Relaxed surfaces of Al2CO (Pna21)

Miller indices refer to the conventional cell with roughly a = 5.5 Å, b = 6.3 Å, c = 5.1 Å. A slab's termination, or an adsorbate's site, needn't be the most stable one. Unless it was free, the lattice is the bulk crystal's, which may come from another functional.

A (100) slab with N added as an adsorbate (16 Al, 8 C, 1 N and 8 O atoms, net moment 1 μB), relaxed in RPBE with the first 20 atoms held:
33
Lattice="5.1576 0 0 0 6.3596 0 0 0 23.5761" pbc="T T F"
C 2.417 0.81 5.391
O 2.413 3.888 5.788
Al 1.64 5.544 5.924
Al 4.173 0.643 6.008
Al 1.826 2.24 6.486
Al 4.019 3.812 6.575
O 5.114 2.295 6.702
C 5.041 5.435 6.738
C 2.795 2.524 8.339
Al 4.74 5.59 8.679
Al 4.712 2.461 8.83
O 2.865 5.663 8.904
Al 2.136 4.05 9.411
O 0.281 0.849 9.454
Al 2.236 0.945 9.488
C 0.22 4.078 9.716
C 2.799 0.898 11.36
O 2.86 4.029 11.622
Al 4.814 4.124 11.589
Al 4.715 0.87 11.665
Al 2.172 5.68 12.345
Al 2.252 2.448 12.429
O 0.283 2.494 12.455
C 0.231 5.652 12.606
O 2.81 5.785 14.201
C 2.892 2.559 14.312
Al 4.85 2.521 14.502
Al 4.784 5.692 14.475
Al 2.117 0.951 14.874
O 0.365 0.906 15.093
Al 2.442 4.149 15.42
C 0.333 4.049 15.59
N 4.286 4.684 16.029

A (100) slab with N added as an adsorbate (16 Al, 8 C, 1 N and 8 O atoms, net moment 1 μB), relaxed in RPBE with the first 20 atoms held:
33
Lattice="5.1576 0 0 0 6.3596 0 0 0 23.5761" pbc="T T F"
C 2.417 0.81 5.391
O 2.413 3.888 5.788
Al 1.64 5.544 5.924
Al 4.173 0.643 6.008
Al 1.826 2.24 6.486
Al 4.019 3.812 6.575
O 5.114 2.295 6.702
C 5.041 5.435 6.738
C 2.795 2.524 8.339
Al 4.74 5.59 8.679
Al 4.712 2.461 8.83
O 2.865 5.663 8.904
Al 2.136 4.05 9.411
O 0.281 0.849 9.454
Al 2.236 0.945 9.488
C 0.22 4.078 9.716
C 2.799 0.898 11.36
O 2.86 4.029 11.622
Al 4.814 4.124 11.589
Al 4.715 0.87 11.665
Al 2.074 5.66 12.121
O 0.327 2.476 12.185
Al 2.154 2.406 12.443
C 0.221 5.656 12.658
C 3.008 2.314 14.232
Al 4.861 5.582 14.572
O 3.031 5.606 15.052
Al 2.18 0.831 15.231
Al 4.699 2.347 15.268
Al 2.295 3.914 15.347
O 0.407 0.746 15.38
C 0.41 4.028 15.447
N 2.97 2.303 16.064

A (100) slab with N added as an adsorbate (16 Al, 8 C, 1 N and 8 O atoms, net moment 1 μB), relaxed in RPBE with the first 20 atoms held:
33
Lattice="5.1576 0 0 0 6.3596 0 0 0 23.5761" pbc="T T F"
C 2.417 0.81 5.391
O 2.413 3.888 5.788
Al 1.64 5.544 5.924
Al 4.173 0.643 6.008
Al 1.826 2.24 6.486
Al 4.019 3.812 6.575
O 5.114 2.295 6.702
C 5.041 5.435 6.738
C 2.795 2.524 8.339
Al 4.74 5.59 8.679
Al 4.712 2.461 8.83
O 2.865 5.663 8.904
Al 2.136 4.05 9.411
O 0.281 0.849 9.454
Al 2.236 0.945 9.488
C 0.22 4.078 9.716
C 2.799 0.898 11.36
O 2.86 4.029 11.622
Al 4.814 4.124 11.589
Al 4.715 0.87 11.665
O 0.291 2.476 12.423
Al 2.288 2.467 12.403
Al 2.154 5.722 12.447
C 0.209 5.636 12.607
O 2.737 5.951 14.192
Al 0.382 2.636 14.362
Al 4.505 5.614 14.364
C 2.463 2.689 14.45
C 3.726 3.263 14.992
N 0.118 0.801 15.27
Al 1.95 0.733 15.366
Al 4.085 1.786 16.349
O 2.778 0.813 16.901

A (100) slab (16 Al, 8 C and 8 O atoms), relaxed in RPBE with the first 20 atoms held:
32
Lattice="5.1576 0 0 0 6.3596 0 0 0 23.5761" pbc="T T F"
C 2.417 0.81 5.391
O 2.413 3.888 5.788
Al 1.64 5.544 5.924
Al 4.173 0.643 6.008
Al 1.826 2.24 6.486
Al 4.019 3.812 6.575
O 5.114 2.295 6.702
C 5.041 5.435 6.738
C 2.795 2.524 8.339
Al 4.74 5.59 8.679
Al 4.712 2.461 8.83
O 2.865 5.663 8.904
Al 2.136 4.05 9.411
O 0.281 0.849 9.454
Al 2.236 0.945 9.488
C 0.22 4.078 9.716
C 2.799 0.898 11.36
O 2.86 4.029 11.622
Al 4.814 4.124 11.589
Al 4.715 0.87 11.665
O 0.285 2.483 12.173
Al 2.133 5.641 12.244
Al 2.16 2.41 12.395
C 0.217 5.705 12.738
C 2.463 2.254 14.336
O 2.535 5.473 14.37
Al 1.439 0.632 14.496
Al 4.404 5.42 14.589
Al 1.594 3.822 15.068
Al 4.219 2.364 15.153
O 4.993 0.708 15.288
C 4.995 3.99 15.685

A (110) slab (24 Al, 12 C and 12 O atoms), relaxed in r2SCAN with the first 16 atoms held:
48
Lattice="5.0733 0 0 0 8.4004 0 0 0 25.8307" pbc="T T F"
Al 1.942 1.853 11.135
O 0.004 1.817 11.185
Al 4.478 0.031 11.607
O 2.541 0.067 11.556
O 0.004 4.862 12.22
Al 1.942 4.807 12.25
C 2.529 3.008 12.518
Al 4.454 3.06 12.629
Al 1.917 7.862 13.301
C 5.066 7.967 13.365
C 2.529 6.055 13.55
Al 4.454 6.16 13.615
Al 1.917 2.561 14.286
C 5.066 2.614 14.398
O 2.541 0.76 14.696
Al 4.478 0.814 14.666
Al 1.784 6.513 7.126
O 5.072 6.544 7.139
O 2.55 4.922 7.518
Al 4.297 5.074 7.728
O 0.042 1.132 8.217
Al 1.815 1.069 8.299
C 2.542 7.745 8.303
Al 4.456 7.85 8.458
Al 1.91 4.145 9.124
C 5.067 4.208 9.165
C 2.546 2.371 9.378
Al 4.459 2.395 9.416
Al 1.916 7.227 10.149
C 5.05 7.261 10.199
O 2.537 5.434 10.48
Al 4.486 5.467 10.551
O 0.09 5.422 15.096
Al 1.905 5.575 15.312
O 2.563 3.805 15.671
Al 4.476 3.882 15.685
Al 1.803 0.173 16.439
O 5.044 0.403 16.449
C 2.404 6.771 16.742
Al 4.422 1.815 17.526
C 0.05 3.546 17.514
Al 1.933 3.096 17.648
Al 3.84 7.657 17.714
C 2.657 1.278 17.757
Al 1.532 6.034 18.278
Al 4.196 4.841 18.576
O 2.471 4.504 18.674
C 4.898 6.565 18.868

A (100) slab (16 Al, 8 C and 8 O atoms), relaxed in r2SCAN:
32
Lattice="5.0733 0 0 0 6.2589 0 0 0 23.4617" pbc="T T F"
C 2.374 2.32 6.671
O 2.361 5.553 7.063
Al 1.6 3.93 7.169
Al 4.115 2.483 7.261
Al 1.786 0.908 7.747
Al 3.934 5.636 7.855
O 5.029 0.869 7.997
C 4.95 4.034 7.993
C 2.754 0.632 9.565
Al 4.668 3.879 9.907
Al 4.652 0.705 10.038
O 2.825 3.809 10.127
Al 2.205 2.195 10.692
O 0.274 2.288 10.692
Al 2.121 5.395 10.659
C 0.223 5.371 10.926
C 2.76 2.242 12.536
Al 4.658 2.265 12.802
Al 4.741 5.324 12.769
O 2.811 5.418 12.769
O 0.288 0.68 13.334
Al 2.116 3.834 13.424
Al 2.131 0.75 13.555
C 0.218 3.761 13.897
C 2.414 0.904 15.468
O 2.493 3.999 15.465
Al 1.397 2.507 15.607
Al 4.323 4.038 15.715
Al 1.578 5.612 16.201
Al 4.136 0.8 16.293
O 4.898 2.424 16.399
C 4.91 5.45 16.791

A (011) slab (48 Al, 24 C and 24 O atoms), relaxed in r2SCAN with the first 36 atoms held:
96
Lattice="8.0568 0 0 0 11.2059 0 0 0 25.7435" pbc="T T F"
O 3.865 3.247 10.901
O 7.893 5.157 10.901
O 3.865 8.85 10.901
O 7.893 10.76 10.901
Al 1.484 0.451 11.434
Al 5.512 2.351 11.434
Al 1.484 6.054 11.434
Al 5.512 7.954 11.434
O 5.091 0.445 11.895
O 1.063 2.356 11.895
O 5.091 6.048 11.895
O 1.063 7.959 11.895
Al 2.692 3.233 12.445
Al 6.72 5.171 12.445
Al 2.692 8.836 12.445
Al 6.72 10.774 12.445
C 6.302 3.37 12.862
C 2.273 5.034 12.862
C 6.302 8.973 12.862
C 2.273 10.637 12.862
Al 3.824 0.432 13.362
Al 7.852 2.37 13.362
Al 3.824 6.035 13.362
Al 7.852 7.973 13.362
C 7.531 0.569 13.858
C 3.502 2.233 13.858
C 7.531 6.172 13.858
C 3.502 7.836 13.858
Al 5.063 3.252 14.334
Al 1.034 5.152 14.334
Al 5.063 8.855 14.334
Al 1.034 10.755 14.334
O 0.67 3.247 14.842
O 4.698 5.157 14.842
O 0.67 8.85 14.842
O 4.698 10.76 14.842
O 6.833 2.906 7.03
O 6.833 8.509 7.03
Al 0.024 2.334 8.026
Al 0.024 7.937 8.026
O 0.193 0.548 8.145
O 4.16 2.305 8.107
O 0.193 6.151 8.145
O 4.16 7.908 8.107
Al 4.132 0.558 8.267
Al 5.72 3.212 8.323
Al 4.132 6.161 8.267
Al 5.72 8.815 8.323
Al 1.567 5.186 8.626
Al 1.567 10.789 8.626
C 1.332 3.377 8.95
C 5.376 4.975 8.978
C 1.332 8.98 8.95
C 5.376 10.578 8.978
Al 6.918 0.391 9.398
Al 2.917 2.5 9.408
Al 6.918 5.994 9.398
Al 2.917 8.103 9.408
C 2.73 0.578 9.846
C 2.73 6.181 9.846
C 6.676 2.244 9.862
C 6.676 7.847 9.862
Al 0.118 3.28 10.504
Al 0.118 8.883 10.504
Al 4.219 5.067 10.551
Al 4.219 10.67 10.551
Al 6.286 0.31 15.324
Al 2.27 2.313 15.347
Al 6.286 5.913 15.324
Al 2.27 7.916 15.347
O 1.797 0.561 15.733
O 1.797 6.164 15.733
O 5.799 2.313 15.832
O 5.799 7.916 15.832
Al 7.337 3.156 16.514
Al 7.337 8.759 16.514
C 7.213 5.015 16.78
C 7.213 10.618 16.78
C 2.993 3.159 16.968
C 2.993 8.762 16.968
Al 0.786 0.385 17.217
Al 4.449 2.037 17.189
Al 0.786 5.988 17.217
Al 4.449 7.64 17.189
Al 3.43 4.909 17.691
Al 3.43 10.512 17.691
C 8.032 2.018 17.949
C 8.032 7.621 17.949
Al 1.446 3.216 18.142
Al 1.446 8.819 18.142
Al 6.561 0.606 18.168
Al 6.561 6.209 18.168
C 4.696 0.562 18.282
C 4.696 6.165 18.282
O 1.737 5 18.394
O 1.737 10.603 18.394

A (120) slab (32 Al, 16 C and 16 O atoms), relaxed in r2SCAN:
64
Lattice="5.0733 0 0 0 12.8353 0 0 0 23.1557" pbc="T T F"
C 0.01 6.605 6.484
C 5.053 10.066 6.742
Al 4.405 8.305 6.788
Al 1.786 6.625 7.001
O 0.01 3.381 7.07
Al 1.769 9.879 7.113
O 5.053 0.273 7.168
Al 1.772 3.405 7.262
Al 4.366 5.075 7.281
O 2.606 8.303 7.253
Al 1.705 0.205 7.36
C 2.531 5.024 7.784
O 2.542 11.491 7.811
C 2.536 1.774 7.853
Al 4.454 1.877 7.949
Al 4.48 11.468 7.866
Al 1.98 5.142 9.663
C 0.008 11.575 9.732
Al 1.949 1.937 9.759
C 0.015 1.978 9.795
O 0.134 5.103 9.894
Al 1.915 11.488 9.899
Al 1.928 8.249 10
O 0.136 8.301 9.983
Al 4.519 0.344 10.59
O 2.598 3.527 10.636
C 2.644 6.638 10.592
C 2.604 9.888 10.596
Al 4.531 9.899 10.573
O 2.569 0.331 10.694
Al 4.556 3.571 10.695
Al 4.564 6.719 10.688
O 0.032 0.296 12.461
Al 2.028 6.744 12.467
O 0.061 9.935 12.52
Al 2.019 9.892 12.461
Al 1.983 0.283 12.566
C 0.067 3.574 12.56
Al 1.994 3.564 12.583
C 0.107 6.825 12.564
O 2.673 5.161 13.173
Al 4.464 5.214 13.156
Al 4.451 1.974 13.256
O 2.671 8.359 13.262
C 2.545 1.888 13.424
C 2.551 11.485 13.36
Al 4.486 11.525 13.396
Al 4.517 8.321 13.493
Al 1.917 11.585 15.207
O 0.006 1.972 15.344
Al 1.943 1.994 15.29
C 5.073 11.689 15.303
C 5.067 8.438 15.371
Al 4.242 0.422 15.796
O 0.069 5.16 15.903
Al 1.829 8.388 15.874
Al 4.308 10.058 15.894
O 2.516 0.354 15.987
Al 4.306 3.584 16.043
O 2.546 10.081 16.085
Al 4.322 6.837 16.155
C 2.517 3.396 16.414
Al 1.869 5.158 16.368
C 2.547 6.857 16.672

A (121) slab (40 Al, 20 C and 20 O atoms), relaxed in r2SCAN with the first 28 atoms held:
80
Lattice="7.5585 0 0 -0.7482 9.7849 0 0 0 25.9518" pbc="T T F"
O 4.481 3.378 10.894
O 2.404 5.833 10.905
C 0.427 8.213 10.94
C 6.657 0.885 10.954
Al 0.827 0.251 11.4
Al 6.312 2.727 11.388
Al 4.235 5.23 11.455
Al 2.156 7.658 11.483
Al 1.093 4.697 11.771
Al 6.606 7.154 11.775
Al 4.529 9.657 11.843
Al 3.17 2.32 11.854
C 4.111 1.016 12.858
C 2.034 3.474 12.871
O 0.041 5.84 12.917
O 5.523 8.295 12.928
O 1.075 0.488 13.3
O 6.557 2.943 13.31
C 4.58 5.322 13.346
C 2.503 7.779 13.359
Al 4.232 7.145 13.806
Al 2.158 9.621 13.794
Al 0.83 2.339 13.861
Al 6.309 4.768 13.889
Al 5.247 1.807 14.177
Al 3.201 4.264 14.181
Al 1.124 6.766 14.248
Al 6.575 9.214 14.26
Al 2.375 8.124 7.378
Al 2.739 1.496 7.637
Al 3.815 4.947 7.61
C 3.275 6.677 8.063
C 1.269 9.424 8.06
O 0.069 1.726 8.242
O 5.351 4.347 8.239
C 2.549 3.62 8.333
C 4.475 1.205 8.538
O 0.236 6.344 8.594
O 5.822 8.69 8.651
Al 6.353 0.735 8.957
Al 1.798 5.539 9.04
Al -0.033 8.175 9.01
Al 4.389 3.01 9.062
Al 0.93 2.779 9.276
Al 4.577 7.572 9.315
Al 6.502 5.257 9.376
Al 3.222 0.128 9.603
C -0.024 3.99 10.406
C 5.411 6.361 10.495
O 3.462 8.658 10.548
O 2.161 1.347 10.598
O 4.118 2.942 15.114
C 6.2 0.593 15.343
O 2.129 5.381 15.343
C -0.041 7.895 15.296
C 1.228 2.438 15.733
O 4.481 7.403 15.68
O 3.2 0.101 15.756
C 6.569 4.842 15.894
Al 3.003 2.028 16.242
Al 6.253 6.701 16.197
Al 0.763 4.174 16.261
Al 4.203 9.245 16.267
Al 3.194 6.3 16.534
Al 7.439 1.445 16.618
Al 1.13 8.826 16.562
Al 5.37 3.909 17.265
O 0.792 0.101 17.588
C 2.139 7.572 17.6
O 6.486 2.388 17.859
C 3.758 2.568 17.939
O 1.252 4.656 18.041
C 4.277 5.574 18.036
Al 0.81 6.364 18.038
O 6.788 7.1 18.108
Al 6.42 8.808 18.233
C 4.61 9.229 18.33
Al 5.105 1.373 18.383
Al 2.986 4.189 18.404
Al 3.768 7.475 18.608

A (110) slab (48 Al, 24 C and 24 O atoms), relaxed in r2SCAN:
96
Lattice="5.0733 0 0 0 16.8008 0 0 0 26.9159" pbc="T T F"
O 5.04 14.846 7.073
Al 1.674 14.763 7.4
O 2.522 13.227 7.502
Al 4.25 13.419 7.75
O 0.073 1.093 8.135
C 2.495 7.586 8.057
Al 1.833 1.043 8.262
O 0.009 9.507 8.31
C 2.551 16.098 8.282
Al 1.785 9.279 8.358
Al 4.445 16.27 8.47
Al 4.251 7.89 8.602
C 0.074 4.261 9.077
Al 4.514 2.51 9.226
Al 1.9 4.022 9.234
Al 1.901 12.409 9.175
C 5.066 12.591 9.172
C 2.629 2.274 9.364
C 2.536 10.667 9.431
Al 4.453 10.747 9.464
Al 1.703 6.807 9.566
C 5.046 7.248 10.229
C 0.003 15.644 10.183
Al 1.945 15.619 10.161
O 2.562 5.334 10.445
Al 4.476 5.429 10.398
O 2.556 13.833 10.523
Al 4.497 13.853 10.544
Al 1.955 1.867 11.135
O 0.065 1.774 11.177
O 0.039 10.243 11.232
Al 1.989 10.216 11.24
O 2.568 0.039 11.52
Al 4.526 0.054 11.577
Al 4.503 8.393 11.665
O 2.681 8.64 11.785
O 0.051 4.834 12.164
Al 1.967 4.834 12.227
O 0.04 13.267 12.215
Al 1.971 13.219 12.309
C 2.581 3.013 12.487
Al 4.514 3.068 12.581
C 2.567 11.463 12.559
Al 4.486 11.408 12.659
Al 1.995 7.868 13.302
C 0.022 16.335 13.331
Al 1.945 16.276 13.302
C 0.081 7.965 13.407
C 2.618 6.057 13.509
Al 4.532 6.154 13.614
C 2.558 14.488 13.585
Al 4.482 14.547 13.614
Al 1.95 2.614 14.257
Al 1.977 10.954 14.335
C 0.03 2.559 14.357
C 0.045 11.009 14.429
Al 4.508 0.803 14.607
O 2.577 0.755 14.701
Al 4.504 9.188 14.689
O 2.588 9.188 14.751
O 0.144 5.382 15.131
Al 1.966 5.629 15.251
Al 1.99 13.968 15.338
O 0.032 13.983 15.396
O 2.576 3.779 15.684
Al 4.526 3.806 15.676
O 2.601 12.248 15.739
Al 4.491 12.155 15.781
O 0.019 0.189 16.393
Al 1.961 0.169 16.372
Al 1.939 8.593 16.518
O 0.025 8.688 16.471
C 2.51 6.774 16.687
C 2.54 15.179 16.733
Al 4.482 15.204 16.755
Al 4.24 7.215 17.35
Al 1.917 3.275 17.451
C 5.072 3.355 17.485
C 0.092 11.748 17.551
C 2.529 1.431 17.744
Al 4.438 1.613 17.741
Al 4.436 10 17.682
Al 1.978 11.513 17.69
C 2.611 9.761 17.839
Al 1.714 6.132 18.314
Al 1.908 14.553 18.446
O 2.546 4.515 18.606
Al 4.322 4.743 18.558
C 0.014 14.725 18.634
Al 4.37 12.979 18.654
O 2.609 12.929 18.781
C 5.032 6.436 18.859
Al 1.713 0.603 19.165
O 5.059 0.795 19.414
Al 4.211 16.06 19.515
O 2.503 15.976 19.842
